Relaxed structures: P-6m2 WC(10-10) on Pm-3m Sc3InN(100)

5 cells of WC(10-10) on 2 of Sc3InN(100), with [2-423] along [011]; the film is strained by −0.6% and −3.0% in the plane and +1.1% along its normal. The learned potential PET-MAD placed the film on the substrate, for up to three pairs of terminations. DFT then relaxed up to 6 Å on each side of the interface, with the rest of the substrate held and the rest of the film rigid, and the same atoms of each slab alone.

The interface (25 C, 6 In, 6 N, 18 Sc and 25 W atoms), relaxed in r2SCAN+rVV10:
80
Lattice="4.453 4.453 0 -4.453 4.453 0 0 0 38.4" pbc="T T F"
Sc -2.225 2.226 7.076
Sc -2.225 6.679 7.076
In -0.001 4.449 7.163
In -0.001 8.902 7.163
Sc 0.002 2.224 9.243
Sc -2.224 4.449 9.245
Sc 2.229 4.449 9.245
Sc 0.002 6.677 9.243
N -2.227 6.675 9.258
N 2.226 6.675 9.258
Sc -2.224 2.228 11.469
In 0 4.45 11.505
Sc -2.224 6.681 11.469
In 0 8.903 11.505
N -2.227 2.226 13.69
Sc 0 2.227 13.69
N 2.227 2.226 13.69
Sc -2.226 4.453 13.69
Sc 2.226 4.453 13.69
Sc 0 6.679 13.69
In 0 4.453 15.906
In 4.453 4.452 15.906
Sc -2.227 2.226 15.979
Sc 2.227 2.227 15.959
N -2.223 2.226 17.972
N -2.227 6.678 17.984
Sc 0.043 2.567 18.438
Sc 2.57 4.397 18.444
Sc -2.57 4.509 18.439
Sc -0.043 6.339 18.438
C 0.427 1.274 20.277
C 1.287 4.012 20.283
C -1.291 4.876 20.282
C -0.433 7.616 20.279
C 2.224 6.67 20.549
W -2.229 6.671 21.101
W -0.451 3.112 21.204
W -3.12 3.999 21.21
W 3.115 4.89 21.212
W 0.446 5.776 21.204
C 0.901 2.658 22.841
C -0.905 6.23 22.841
C -1.785 3.561 22.883
C 1.779 5.328 22.884
C -0.002 8.897 22.874
W -0.89 1.774 23.729
W 2.669 3.548 23.72
W -0.003 4.444 23.727
W -2.674 5.34 23.719
W 0.885 7.114 23.729
C 0.443 1.327 25.41
C 1.334 3.999 25.41
C -1.338 4.889 25.41
C 2.224 6.671 25.41
C -0.447 7.561 25.41
W -0.448 3.108 26.269
W -3.12 3.998 26.269
W 3.114 4.889 26.269
W 0.442 5.78 26.269
W -2.23 6.67 26.269
C 0.884 2.663 27.954
C -1.787 3.553 27.954
C 1.775 5.334 27.954
C -0.897 6.225 27.954
C -0.006 8.897 27.954
W -0.895 1.772 28.822
W 2.668 3.553 28.822
W -0.004 4.444 28.822
W -2.676 5.334 28.822
W 0.886 7.116 28.822
C 0.44 1.325 30.524
C 1.33 3.997 30.524
C -1.341 4.888 30.524
C 2.221 6.669 30.524
C -0.451 7.56 30.524
W -0.449 3.107 31.292
W -3.121 3.997 31.292
W 3.113 4.888 31.292
W 0.441 5.779 31.292
W -2.23 6.669 31.292

The strained slab of P-6m2 WC(10-10) alone (25 C and 25 W atoms), relaxed in r2SCAN+rVV10:
50
Lattice="4.453 4.453 0 -4.453 4.453 0 0 0 24" pbc="T T F"
C 0.443 1.324 6.617
C 1.334 3.996 6.617
C -1.338 4.886 6.617
C 2.224 6.667 6.617
C -0.448 7.558 6.617
W -0.448 3.105 7.253
W -3.12 3.996 7.253
W 3.115 4.886 7.253
W 0.443 5.777 7.253
W -2.229 6.667 7.253
C 0.888 2.66 8.97
C -1.784 3.55 8.97
C 1.779 5.331 8.97
C -0.893 6.222 8.97
C -0.002 8.894 8.97
W -0.893 1.769 9.817
W 2.67 3.55 9.817
W -0.002 4.441 9.817
W -2.674 5.332 9.817
W 0.888 7.113 9.817
C 0.443 1.324 11.503
C 1.334 3.996 11.503
C -1.338 4.886 11.503
C 2.224 6.667 11.503
C -0.447 7.558 11.503
W -0.448 3.105 12.361
W -3.12 3.995 12.361
W 3.114 4.886 12.361
W 0.442 5.777 12.361
W -2.229 6.667 12.361
C 0.885 2.659 14.047
C -1.787 3.55 14.047
C 1.775 5.331 14.047
C -0.897 6.222 14.047
C -0.006 8.894 14.047
W -0.895 1.769 14.915
W 2.668 3.55 14.915
W -0.004 4.441 14.915
W -2.676 5.331 14.915
W 0.886 7.112 14.915
C 0.44 1.322 16.617
C 1.33 3.994 16.617
C -1.341 4.885 16.617
C 2.221 6.666 16.617
C -0.451 7.557 16.617
W -0.449 3.104 17.384
W -3.121 3.994 17.384
W 3.113 4.885 17.384
W 0.442 5.775 17.384
W -2.23 6.666 17.384

The interface (25 C, 6 In, 6 N, 18 Sc and 25 W atoms), relaxed in r2SCAN+rVV10:
80
Lattice="4.453 4.453 0 -4.453 4.453 0 0 0 38.4" pbc="T T F"
Sc -0.001 2.221 7.154
Sc -2.226 4.449 7.154
Sc 2.227 4.449 7.154
Sc -0.001 6.674 7.154
N -2.227 6.672 7.261
N 2.226 6.672 7.261
Sc -2.224 2.228 9.444
In -4.451 4.45 9.418
In 0.002 4.45 9.418
Sc -2.224 6.681 9.444
N -2.227 2.226 11.665
Sc 0 2.227 11.665
N 2.227 2.226 11.665
Sc -2.226 4.453 11.665
Sc 2.226 4.453 11.665
Sc 0 6.679 11.665
In -0.002 4.448 13.881
In -4.452 4.451 13.88
Sc -2.227 6.676 13.877
Sc 2.224 6.676 13.897
Sc -0.002 2.196 16.092
Sc -2.209 4.445 16.091
Sc 2.205 4.446 16.09
N -2.221 6.681 16.055
Sc -0.004 6.692 16.092
N 2.222 6.674 16.126
In 0.009 0.027 18.269
In -0.006 4.446 18.265
Sc -2.222 6.677 18.319
Sc 2.211 6.627 18.492
C 2.277 2.382 20.445
C -0.431 3.268 20.361
C -3.067 4.145 20.374
C 3.154 5.092 20.357
C 0.535 5.958 20.373
W 0.494 1.494 21.131
W 1.387 4.17 21.119
W -1.285 5.059 21.127
W -0.397 7.727 21.125
W -2.176 2.391 21.21
C -0.83 1.939 22.845
C 2.723 3.726 22.816
C 0.051 4.612 22.819
C -2.624 5.5 22.82
C 0.927 7.288 22.847
W 0.049 0.16 23.683
W 0.943 2.832 23.68
W -1.73 3.725 23.691
W 1.828 5.5 23.69
W -0.844 6.393 23.681
C 2.276 2.386 25.37
C -0.396 3.277 25.37
C -3.068 4.167 25.37
C 3.166 5.058 25.37
C 0.495 5.949 25.37
W 0.494 1.495 26.229
W -2.178 2.386 26.229
W 1.384 4.167 26.229
W -1.287 5.058 26.229
W -0.397 7.73 26.229
C -0.845 1.94 27.914
C 2.717 3.722 27.914
C 0.045 4.612 27.914
C -2.626 5.503 27.914
C 0.936 7.284 27.914
W 0.047 0.159 28.782
W 0.938 2.831 28.782
W -1.734 3.722 28.782
W 1.828 5.503 28.782
W -0.843 6.394 28.782
C 2.272 2.385 30.484
C -0.399 3.275 30.484
C -3.071 4.166 30.484
C 3.163 5.057 30.484
C 0.491 5.947 30.484
W 0.493 1.494 31.251
W -2.179 2.385 31.251
W 1.384 4.166 31.251
W -1.288 5.057 31.251
W -0.398 7.728 31.251
